Relaxed structures from a DFT study of these cases:
- an O vacancy with added N near the interface of amorphous HfO2 on amorphous In3GaZn2O8
- an O vacancy near the interface of amorphous HfO2 on amorphous In3GaZn2O8

They can include metastable forms and reference structures, such as a clean host or a free molecule. Learned potentials proposed many of the starting structures, and made any amorphous part.

A periodic cell (Ga10Hf40In30NO159Zn20, charge +4, net moment 1 μB), relaxed in HSE06:
260
Lattice="11 0 0 0 11 0 0 0 26.6804" pbc="T T T"
O 4.312 5.798 0.335
In 1.713 9.283 0.296
O 5.061 0.031 0.532
O 3.475 8.312 0.734
Ga 0.834 4.104 0.757
O 10.508 5.417 0.905
In 9.651 1.843 0.976
Zn 5.072 1.907 1.087
O 0.398 7.82 1.138
O 7.008 5.335 1.435
Zn 6.91 7.435 1.429
O 7.44 9.672 1.471
O 8.864 7.376 1.591
In 9.634 9.419 1.818
O 0.586 2.623 1.903
O 0.724 10.241 1.938
In 1.895 0.981 1.988
O 1.935 5.072 1.999
In 4.849 9.546 1.992
In 3.669 6.536 2.134
Zn 7.228 0.427 2.274
In 8.887 5.294 2.33
O 3.562 2.196 2.403
Ga 0.741 6.487 2.405
O 9.245 0.428 2.496
O 6.421 2.292 2.53
Zn 5.937 4.145 2.466
O 9.163 3.238 2.772
O 5.386 7.65 2.769
O 3.138 10.451 2.966
Zn 3.024 3.828 3.3
O 2.128 7.366 3.292
O 4.605 5.056 3.477
O 5.815 10.725 3.554
O 10.517 5.943 3.66
In 1.579 9.266 3.735
Zn 4.294 0.919 3.789
O 10.302 9.131 3.913
Zn 7.779 2.422 3.951
In 10.987 3.457 3.973
O 7.918 5.663 4.229
O 0.687 1.371 4.275
In 10.001 0.167 4.528
In 5.81 6.603 4.646
In 9.267 7.412 4.661
O 1.86 3.94 4.832
O 7.31 8.112 4.91
O 8.063 0.695 4.971
In 6.689 9.966 5.323
O 3.562 1.492 5.433
O 7.103 3.101 5.664
O 9.818 3.704 5.663
O 3.898 6.925 5.732
Ga 8.118 4.676 5.823
O 1.929 9.241 5.792
In 1.589 1.431 6.182
In 2.643 5.293 6.196
O 6.337 5.505 6.329
O 4.776 9.822 6.315
O 10.778 0.123 6.531
O 9.964 7.978 6.529
Ga 3.471 8.512 6.522
Ga 4.319 0.549 6.81
Zn 5.526 3.607 6.752
Zn 0.362 9.24 6.927
In 7.658 1.456 6.955
O 7.455 10.399 7.226
O 3.862 4.219 7.444
O 8.82 5.394 7.428
O 5.612 1.633 7.488
O 1.064 5.518 7.482
In 10.551 4.018 7.663
O 2.801 0.557 7.831
O 0.879 2.369 7.939
Ga 9.215 7.124 7.914
O 9.088 2.309 8.133
Zn 6.584 6.07 8.111
O 3.114 8.23 8.362
In 10.413 0.613 8.553
O 7.616 7.651 8.735
O 6.475 4.112 8.773
O 0.624 9.758 8.858
Zn 1.357 6.511 9.065
In 7.087 9.82 9.144
O 10.418 7.02 9.299
In 2.709 10.1 9.306
Zn 2.202 2.158 9.375
In 4.502 4.5 9.403
Zn 5.41 1.335 9.503
O 9.173 10.014 9.728
O 4.912 10.391 9.716
O 7.286 1.053 9.769
In 8.069 3.333 9.772
O 10.039 4.278 9.812
O 5.444 6.469 9.826
O 4.095 2.599 10.057
O 2.893 5.576 10.212
Ga 10.638 8.779 10.227
In 3.728 7.516 10.3
O 10.538 1.212 10.512
O 2.394 0.524 10.736
O 1.464 7.75 10.665
Ga 9.819 5.878 10.857
In 7.215 7.162 10.854
O 1.69 3.05 11.145
In 8.658 0.537 11.238
O 6.637 9.094 11.208
O 8.002 5.298 11.318
O 9.274 7.662 11.333
In 10.67 3.048 11.6
O 8.563 2.669 11.717
Ga 5.121 10.121 11.677
Zn 0.829 0.345 11.839
O 3.641 8.921 11.796
In 3.501 1.916 12.013
In 2.175 4.849 12.025
O 0.074 9.566 11.995
O 10.99 5.213 12.171
O 5.402 0.952 12.255
N 5.466 5.16 12.563
In 1.56 8.205 12.733
O 5.113 6.233 12.786
Zn 7.915 3.995 12.999
O 10.845 1.512 13.142
O 3.71 3.735 13.069
In 9.322 8.767 13.088
O 8.441 10.66 13.054
O 2.51 0.885 13.596
O 2.306 6.327 13.553
O 5.211 10.061 13.732
O 10.783 7.503 13.902
O 7.743 7.713 13.938
O 1.182 3.783 14.043
O 6.598 2.991 14.078
Zn 6.087 8.462 14.181
Hf 6.173 0.918 14.287
O 9.245 4.569 14.338
Hf 0.066 5.576 14.344
Zn 3.342 10.289 14.338
Zn 9.516 0.651 14.454
Ga 2.904 3.944 14.738
O 2.252 8.7 14.72
Hf 0.985 1.645 14.81
O 0.227 10.778 15.347
O 7.847 0.566 15.35
Zn 8.39 6.715 15.398
O 4.156 5.028 15.538
Hf 3.103 6.965 15.495
O 4.914 1.926 15.625
O 4.931 7.869 15.634
O 10.265 2.292 15.684
Hf 5.892 3.808 15.817
O 1.514 5.71 15.958
O 2.317 2.725 16.091
O 7.136 5.35 16.102
O 10.02 5.92 16.213
O 5.796 10.612 16.246
O 2.798 10.813 16.237
Hf 9.207 3.853 16.364
O 7.465 2.765 16.602
Hf 1.165 9.61 16.686
O 7.58 7.749 17.034
Hf 4.303 0.683 17.122
Hf 5.802 8.79 17.242
Hf 7.767 0.881 17.342
O 2.384 7.823 17.277
O 10.684 8.214 17.405
O 10.971 4.047 17.638
Hf 0.531 6.346 17.678
O 9.359 10.581 17.704
Hf 1.831 3.332 17.939
O 5.636 4.284 18.085
Hf 7 5.885 18.118
O 8.525 4.619 18.197
O 9.208 1.973 18.344
O 5.984 1.18 18.446
O 5.213 7.286 18.434
Hf 8.934 8.699 18.42
O 4.378 9.918 18.427
O 1.188 10.603 18.441
O 3.425 2.013 18.533
O 7.121 9.827 18.585
O 2.078 5.132 18.735
O 0.905 2.023 19.117
Hf 10.412 0.492 19.267
Hf 5.249 2.9 19.544
Hf 9.905 3.625 19.49
O 10.596 5.896 19.503
O 8.149 7.057 19.46
Hf 3.526 8.118 19.452
O 1.472 7.711 19.782
O 9.934 9.405 20.037
Hf 2.442 0.71 20.078
Hf 5.876 10.609 20.085
O 6.875 2.715 20.513
O 3.575 6.515 20.647
O 4.505 1.065 20.657
O 9.814 1.906 20.745
O 8.644 4.536 20.738
Hf 1.444 5.765 20.68
O 2.678 9.747 20.719
O 4.989 8.988 20.871
O 0.617 0.167 20.999
O 0.428 3.963 20.984
O 4.351 3.765 21.123
Hf 9.213 6.378 21.132
Hf 0.669 9.065 21.227
O 7.291 10.696 21.393
O 2.292 1.945 21.678
O 0.046 6.98 21.88
Hf 0.292 2.138 22.119
O 8.022 7.667 22.108
Hf 7.479 3.619 22.152
Hf 4.327 5.558 22.311
O 6.352 5.318 22.36
O 2.19 5.642 22.55
Hf 3.856 9.177 22.64
Hf 4.141 2.176 22.683
Hf 8.211 9.577 22.689
O 1.937 8.573 22.818
O 10.219 9.422 22.819
O 4.217 0.074 23.098
O 8.765 5.343 23.078
O 6.179 2.397 23.253
O 8.905 2.639 23.313
O 4.758 7.427 23.267
O 4.001 4.057 23.634
O 0.597 0.699 23.73
O 0.43 3.273 23.813
Hf 7.229 6.655 23.833
Hf 1.315 6.891 23.861
O 7.269 8.703 24.26
O 8.621 10.951 24.262
O 3.204 1.84 24.551
Hf 9.723 4.223 24.576
Hf 7.528 1.724 24.712
Hf 10.51 10.269 24.723
O 3.726 9.242 24.844
O 6.133 0.229 24.946
O 10.895 5.938 24.905
O 5.715 5.834 24.988
O 2.803 6.331 25.027
Hf 4.127 0.149 25.29
Hf 1.17 1.92 25.281
O 0.594 8.527 25.258
O 8.008 3.559 25.469
O 8.387 6.322 25.487
Hf 3.844 4.362 25.619
Hf 4.462 7.433 25.635
Hf 7.292 9.922 26.095
O 10.857 0.587 26.212
O 10.58 3.139 26.201
O 9.297 9.182 26.224
O 2.152 3.543 26.274
Zn 6.742 4.732 26.312
O 5.267 3.202 26.375
Hf 10.013 7.146 26.38
O 2.386 0.334 26.521
O 6.052 8.315 26.538
O 7.951 1 26.649

A periodic cell (Ga10Hf40In30NO159Zn20, charge +4, net moment 1 μB), relaxed in HSE06:
260
Lattice="11 0 0 0 11 0 0 0 26.6804" pbc="T T T"
O 4.306 5.852 0.326
In 1.712 9.321 0.302
O 5.087 0.058 0.532
O 3.475 8.351 0.722
Ga 0.815 4.137 0.771
O 10.487 5.443 0.89
In 9.637 1.868 0.987
Zn 5.084 1.933 1.107
O 0.409 7.833 1.129
O 7.008 5.358 1.425
Zn 6.902 7.454 1.441
O 7.437 9.711 1.479
O 8.858 7.402 1.575
In 9.617 9.435 1.824
O 0.585 2.644 1.911
O 0.698 10.259 1.933
In 1.883 0.997 1.998
O 1.927 5.106 1.991
In 4.841 9.562 1.989
In 3.662 6.56 2.135
Zn 7.219 0.431 2.342
In 8.884 5.3 2.324
O 3.56 2.204 2.409
Ga 0.733 6.511 2.416
O 9.236 0.443 2.504
O 6.428 2.295 2.546
Zn 5.966 4.152 2.468
O 9.152 3.237 2.744
O 5.375 7.665 2.771
O 3.116 10.457 2.945
Zn 3.019 3.85 3.281
O 2.123 7.397 3.279
O 4.606 5.058 3.439
O 10.495 5.956 3.65
O 5.782 10.72 3.566
In 1.552 9.287 3.728
Zn 4.268 0.922 3.795
O 10.273 9.103 3.913
Zn 7.8 2.42 3.975
In 10.982 3.407 3.969
O 7.889 5.606 4.226
O 0.665 1.31 4.278
In 9.962 0.13 4.532
In 5.774 6.556 4.654
In 9.241 7.376 4.673
O 1.839 3.941 4.787
O 7.283 8.062 4.886
O 8.023 0.639 4.965
In 6.655 9.909 5.316
O 3.482 1.395 5.442
O 9.749 3.583 5.608
O 7.052 3.031 5.675
O 3.839 6.833 5.71
Ga 8.052 4.609 5.82
O 1.882 9.199 5.781
In 1.536 1.268 6.203
In 2.596 5.205 6.24
O 6.288 5.437 6.324
O 4.736 9.715 6.262
O 10.729 -0.001 6.519
Ga 3.417 8.424 6.485
O 9.9 7.863 6.574
Ga 4.255 0.42 6.788
Zn 5.472 3.522 6.784
Zn 0.32 9.112 6.926
In 7.609 1.369 6.959
O 7.427 10.299 7.232
O 5.561 1.515 7.405
O 8.783 5.237 7.428
O 0.929 5.396 7.423
O 3.811 4.139 7.482
In 10.475 3.855 7.626
O 2.753 0.402 7.836
O 0.829 2.223 7.948
Ga 9.09 6.976 7.917
O 9.073 2.2 8.103
Zn 6.436 5.897 8.158
O 3.069 8.142 8.307
In 10.351 0.493 8.53
O 7.486 7.439 8.708
O 6.372 3.954 8.766
O 0.581 9.661 8.853
Zn 1.122 6.224 9.098
In 7.041 9.491 9.07
In 2.702 9.959 9.337
Zn 5.416 1.146 9.379
Zn 2.129 1.966 9.391
O 10.247 6.923 9.361
In 4.394 4.277 9.503
O 4.936 10.24 9.582
O 7.28 1.114 9.72
O 9.093 9.854 9.712
In 7.999 3.213 9.788
O 10.012 4.138 9.811
O 5.286 6.231 9.863
O 4.034 2.318 9.953
O 2.66 5.363 10.102
In 3.547 7.268 10.169
Ga 10.597 8.673 10.172
O 10.453 1.048 10.509
O 1.324 7.584 10.615
O 2.368 0.346 10.806
Ga 9.678 5.737 10.869
In 6.907 6.846 11.13
O 6.588 8.89 11.096
In 8.545 0.407 11.162
O 1.65 2.821 11.18
O 7.909 4.998 11.214
O 8.988 7.386 11.49
O 3.504 8.837 11.51
Ga 5.082 9.867 11.518
In 10.608 2.883 11.574
Zn 0.753 0.217 11.817
O 8.52 2.499 11.827
In 3.627 1.781 11.957
In 2.062 4.659 12.007
O 10.965 9.421 11.96
O 5.472 0.622 12.195
O 10.886 5.048 12.171
O 4.063 3.902 12.276
In 1.601 8.083 12.625
O 5.886 6.35 12.949
Zn 7.962 3.985 12.953
O 8.22 10.532 12.966
In 9.334 8.621 13.081
O 10.937 1.39 13.175
O 2.834 6.298 13.292
Ga 4.524 5.243 13.392
O 5.239 9.598 13.623
O 2.812 0.944 13.689
O 10.916 7.286 13.773
O 1.339 3.821 13.923
Hf 6.558 0.083 13.982
O 6.247 3.408 14.093
Zn 6.011 7.851 14.12
Hf 0.014 5.386 14.336
Zn 3.447 10.193 14.31
N 5.819 2.204 14.418
O 9.131 4.53 14.389
O 7.884 8.235 14.448
O 2.279 8.638 14.537
Zn 9.827 0.787 14.731
Hf 1.298 1.947 14.675
O 4.356 5.256 15.261
O 8.09 0.533 15.366
O 0.492 10.97 15.438
O 4.967 2.328 15.46
Hf 3.065 6.995 15.454
Zn 8.499 6.93 15.615
O 10.562 2.556 15.677
O 4.876 7.93 15.753
O 1.502 5.745 15.882
O 5.789 10.837 16.067
Hf 5.828 4.208 16.226
O 7.08 5.658 16.235
O 10.031 5.934 16.198
O 2.535 2.302 16.321
O 3.068 10.518 16.265
Hf 9.233 3.889 16.438
O 7.432 2.908 16.453
Hf 1.237 9.733 16.766
Hf 4.185 0.939 16.972
O 2.312 7.834 17.23
O 7.584 7.931 17.196
Hf 5.77 9.003 17.182
Hf 7.753 1.006 17.282
O 10.675 8.311 17.393
Hf 0.575 6.426 17.625
O 10.993 4.192 17.688
O 9.438 10.767 17.705
Hf 1.825 3.367 17.87
O 9.22 2.181 18.222
O 5.595 4.523 18.206
O 8.518 4.793 18.197
O 5.901 1.399 18.281
Hf 7.074 6.191 18.297
Hf 8.996 8.912 18.428
O 4.446 10.092 18.442
O 5.294 7.506 18.495
O 7.161 10.121 18.483
O 1.276 10.755 18.478
O 3.443 2.148 18.634
O 2.125 5.188 18.706
O 0.919 2.168 19.144
Hf 10.444 0.665 19.268
Hf 9.916 3.797 19.495
O 10.648 6.019 19.51
Hf 3.613 8.265 19.525
Hf 5.231 2.997 19.6
O 8.258 7.276 19.552
O 1.551 7.846 19.825
O 10.005 9.594 20.03
Hf 5.892 10.76 20.042
Hf 2.474 0.846 20.112
O 6.893 2.746 20.501
Hf 1.502 5.87 20.641
O 4.553 1.187 20.694
O 9.8 2.048 20.701
O 8.584 4.686 20.694
O 3.658 6.624 20.654
O 2.721 9.892 20.767
O 5.035 9.136 20.887
O 0.635 0.315 21.011
O 0.388 4.106 21.029
O 4.375 3.87 21.168
Hf 9.288 6.468 21.195
Hf 0.713 9.198 21.246
O 7.327 10.743 21.345
O 2.303 2.08 21.712
O 0.108 7.093 21.895
Hf 0.281 2.256 22.13
Hf 7.51 3.688 22.137
O 8.065 7.732 22.141
O 6.379 5.383 22.381
Hf 4.351 5.659 22.356
O 2.222 5.734 22.521
Hf 4.151 2.277 22.724
Hf 3.889 9.284 22.674
Hf 8.22 9.655 22.687
O 1.973 8.679 22.838
O 10.233 9.504 22.807
O 4.217 0.18 23.126
O 8.809 5.403 23.066
O 6.205 2.477 23.242
O 8.947 2.712 23.287
O 4.802 7.524 23.27
O 0.591 0.782 23.73
O 4.016 4.141 23.66
O 0.454 3.358 23.833
Hf 7.25 6.721 23.846
Hf 1.329 6.972 23.847
O 8.639 0.023 24.241
O 7.277 8.776 24.265
O 3.219 1.932 24.591
Hf 9.737 4.298 24.595
Hf 7.549 1.777 24.699
Hf 10.518 10.332 24.726
O 6.143 0.3 24.94
O 10.922 6.007 24.901
O 3.761 9.319 24.852
O 5.729 5.901 24.989
O 2.826 6.395 24.995
Hf 4.138 0.226 25.314
Hf 1.17 1.977 25.293
O 0.605 8.592 25.252
O 8.004 3.616 25.441
O 8.415 6.346 25.471
Hf 3.83 4.409 25.643
Hf 4.473 7.49 25.639
Hf 7.287 9.982 26.108
O 10.869 0.63 26.22
O 10.569 3.17 26.204
O 9.295 9.231 26.217
O 2.136 3.602 26.287
Zn 6.729 4.765 26.304
O 5.255 3.251 26.404
Hf 10.021 7.196 26.383
O 2.392 0.38 26.531
O 6.066 8.355 26.546
O 7.964 1.047 26.626

A periodic cell (Ga10Hf40In30NO159Zn20, charge +3, net moment 2 μB), relaxed in HSE06:
260
Lattice="11 0 0 0 11 0 0 0 26.6804" pbc="T T T"
O 4.304 5.818 0.335
In 1.696 9.285 0.282
O 5.037 0.04 0.538
O 3.457 8.322 0.735
Ga 0.815 4.105 0.755
O 10.491 5.42 0.907
In 9.634 1.845 0.979
Zn 5.066 1.91 1.091
O 0.389 7.819 1.128
O 7.003 5.344 1.442
Zn 6.901 7.447 1.433
O 7.43 9.676 1.472
O 8.855 7.38 1.596
In 9.621 9.421 1.819
O 0.579 2.622 1.909
O 0.709 10.238 1.933
In 1.888 0.974 1.975
O 1.927 5.077 1.984
In 4.835 9.548 1.987
In 3.661 6.545 2.133
Zn 7.218 0.43 2.276
In 8.88 5.288 2.339
O 3.552 2.19 2.403
Ga 0.731 6.488 2.396
O 9.234 0.427 2.504
O 6.41 2.291 2.55
Zn 5.935 4.143 2.457
O 9.152 3.229 2.784
O 5.375 7.653 2.769
O 3.122 10.45 2.969
Zn 3.018 3.833 3.276
O 2.115 7.367 3.287
O 4.602 5.055 3.466
O 5.802 10.722 3.553
O 10.51 5.949 3.653
In 1.564 9.265 3.736
Zn 4.281 0.915 3.793
O 10.295 9.126 3.918
Zn 7.767 2.413 3.981
In 10.991 3.433 3.973
O 7.922 5.635 4.247
O 0.676 1.349 4.29
In 9.981 0.155 4.541
In 5.816 6.588 4.64
In 9.263 7.4 4.66
O 1.861 3.949 4.805
O 7.309 8.105 4.865
O 8.05 0.685 4.992
In 6.678 9.95 5.316
O 3.549 1.45 5.446
O 7.129 3.075 5.712
O 9.843 3.71 5.666
O 3.903 6.907 5.715
O 1.91 9.211 5.797
Ga 8.127 4.657 5.853
In 1.584 1.351 6.197
In 2.662 5.272 6.18
O 6.348 5.505 6.333
O 4.765 9.778 6.307
O 10.763 0.082 6.542
O 9.942 7.927 6.542
Ga 3.454 8.478 6.526
Ga 4.315 0.502 6.821
Zn 5.547 3.574 6.781
Zn 0.341 9.191 6.939
In 7.652 1.399 7.02
O 7.46 10.332 7.214
O 3.873 4.199 7.433
O 5.602 1.589 7.491
O 8.825 5.329 7.48
O 1.092 5.52 7.467
In 10.617 3.997 7.644
O 2.792 0.482 7.83
O 0.909 2.328 7.942
Ga 9.191 7.078 7.935
O 9.114 2.292 8.141
Zn 6.524 6.067 8.121
O 3.087 8.147 8.36
In 10.428 0.577 8.572
O 6.458 4.074 8.745
O 7.601 7.6 8.758
O 0.628 9.72 8.857
Zn 1.363 6.508 9.061
In 7.105 9.75 9.148
O 10.418 7.023 9.299
In 2.707 10.033 9.321
Zn 2.215 2.089 9.396
In 4.48 4.443 9.405
Zn 5.424 1.263 9.53
O 7.284 0.915 9.69
In 8.159 3.481 9.688
O 9.193 9.985 9.743
O 4.889 10.302 9.688
O 10.187 4.288 9.778
O 5.432 6.392 9.835
O 4.112 2.539 10.052
O 2.878 5.527 10.24
In 3.728 7.448 10.31
Ga 10.633 8.766 10.252
O 10.583 1.163 10.526
O 2.401 0.477 10.733
O 1.428 7.735 10.678
Ga 9.908 5.895 10.853
In 7.183 7.083 10.924
In 8.642 0.566 11.204
O 1.754 3.008 11.179
O 8.102 5.254 11.169
O 6.636 9.028 11.193
O 9.271 7.643 11.381
O 8.619 2.685 11.573
In 10.727 3.027 11.556
Ga 5.114 10.032 11.649
O 3.618 8.856 11.78
Zn 0.862 0.329 11.894
In 3.536 1.847 12.027
O 0.06 9.568 12.035
In 2.265 4.786 12.1
O 5.396 0.841 12.191
O 0.035 5.172 12.183
In 1.56 8.172 12.75
Zn 8.018 4.006 12.878
O 5.748 6.374 12.896
O 3.802 3.632 13.108
In 9.338 8.822 13.114
O 8.32 10.762 13.055
O 10.836 1.522 13.16
N 6.179 5.345 13.429
O 2.479 0.803 13.569
O 2.36 6.313 13.562
O 5.233 9.934 13.677
O 6.81 2.716 13.817
O 10.813 7.464 13.882
O 1.252 3.757 14.089
O 7.844 7.896 14.11
Zn 6.016 8.232 14.072
Hf 6.281 0.731 14.212
O 9.261 4.534 14.326
Zn 3.389 10.239 14.343
Hf 0.077 5.546 14.35
Zn 9.482 0.723 14.472
O 2.258 8.681 14.736
Hf 0.992 1.593 14.829
Ga 2.989 3.819 14.763
Hf 6.019 3.856 15.262
O 0.198 10.748 15.333
O 7.878 0.445 15.442
O 4.965 2.03 15.443
O 4.177 4.973 15.549
Zn 8.386 6.771 15.486
Hf 3.106 6.912 15.494
O 4.908 7.848 15.632
O 10.292 2.297 15.705
O 1.508 5.694 15.991
O 2.393 2.622 16.131
O 7.107 5.365 16.126
O 5.646 10.689 16.135
O 10.015 5.928 16.203
O 2.767 10.868 16.206
O 7.404 2.831 16.447
Hf 9.191 3.87 16.377
Hf 1.179 9.615 16.676
Hf 4.252 0.896 16.986
O 7.538 7.842 17.044
Hf 5.751 8.886 17.184
O 2.35 7.829 17.274
Hf 7.741 0.974 17.354
O 10.649 8.251 17.397
O 10.968 4.081 17.641
Hf 0.516 6.387 17.679
O 9.348 10.662 17.728
Hf 1.825 3.379 17.932
Hf 6.975 5.923 18.124
O 8.524 4.656 18.185
O 9.182 2.068 18.305
O 5.92 1.287 18.363
O 5.166 7.417 18.41
Hf 8.896 8.774 18.393
O 4.34 10.02 18.411
O 1.182 10.634 18.43
O 5.63 4.54 18.516
O 7.086 9.955 18.505
O 3.419 2.098 18.558
O 2.063 5.168 18.751
O 0.902 2.065 19.104
Hf 10.407 0.54 19.252
Hf 3.515 8.17 19.43
Hf 9.892 3.683 19.485
O 10.578 5.91 19.506
O 8.154 7.123 19.457
Hf 5.236 2.953 19.578
O 1.437 7.743 19.769
Hf 2.441 0.731 20.047
O 9.919 9.455 20.023
Hf 5.826 10.661 20.035
O 6.848 2.623 20.572
O 4.468 1.069 20.671
O 9.8 1.946 20.723
O 8.594 4.563 20.727
Hf 1.427 5.807 20.679
O 3.549 6.572 20.661
O 2.649 9.773 20.722
O 4.965 9.034 20.852
O 0.604 0.203 20.983
O 0.408 3.997 20.996
Hf 9.186 6.405 21.114
O 4.322 3.764 21.184
Hf 0.641 9.098 21.209
O 7.253 10.675 21.356
O 2.275 1.961 21.673
O 0.019 7.009 21.878
Hf 0.287 2.162 22.096
Hf 7.45 3.617 22.145
O 7.997 7.681 22.111
Hf 4.304 5.573 22.305
O 6.33 5.325 22.373
O 2.169 5.662 22.554
Hf 3.832 9.195 22.618
Hf 4.114 2.193 22.691
Hf 8.173 9.596 22.677
O 1.91 8.596 22.813
O 10.183 9.451 22.805
O 4.195 0.083 23.11
O 8.752 5.357 23.081
O 6.148 2.422 23.292
O 8.867 2.652 23.32
O 4.735 7.449 23.267
O 0.573 0.711 23.723
O 3.971 4.083 23.654
O 0.4 3.281 23.811
Hf 7.215 6.663 23.826
Hf 1.295 6.913 23.856
O 7.244 8.714 24.262
O 8.589 10.965 24.265
O 3.177 1.849 24.558
Hf 9.698 4.237 24.572
Hf 7.501 1.743 24.723
Hf 10.483 10.283 24.708
O 3.694 9.254 24.848
O 10.879 5.95 24.905
O 6.11 0.239 24.956
O 5.701 5.855 24.991
O 2.777 6.354 25.039
Hf 4.104 0.156 25.287
Hf 1.144 1.931 25.273
O 0.567 8.542 25.25
O 7.999 3.568 25.494
O 8.369 6.327 25.491
Hf 3.824 4.38 25.63
Hf 4.444 7.45 25.624
Hf 7.275 9.929 26.092
O 10.832 0.597 26.206
O 10.564 3.146 26.205
O 9.278 9.188 26.223
O 2.133 3.549 26.273
Zn 6.729 4.757 26.311
O 5.251 3.223 26.395
Hf 9.995 7.153 26.378
O 2.363 0.339 26.522
O 6.03 8.331 26.548
O 7.927 1.007 26.664
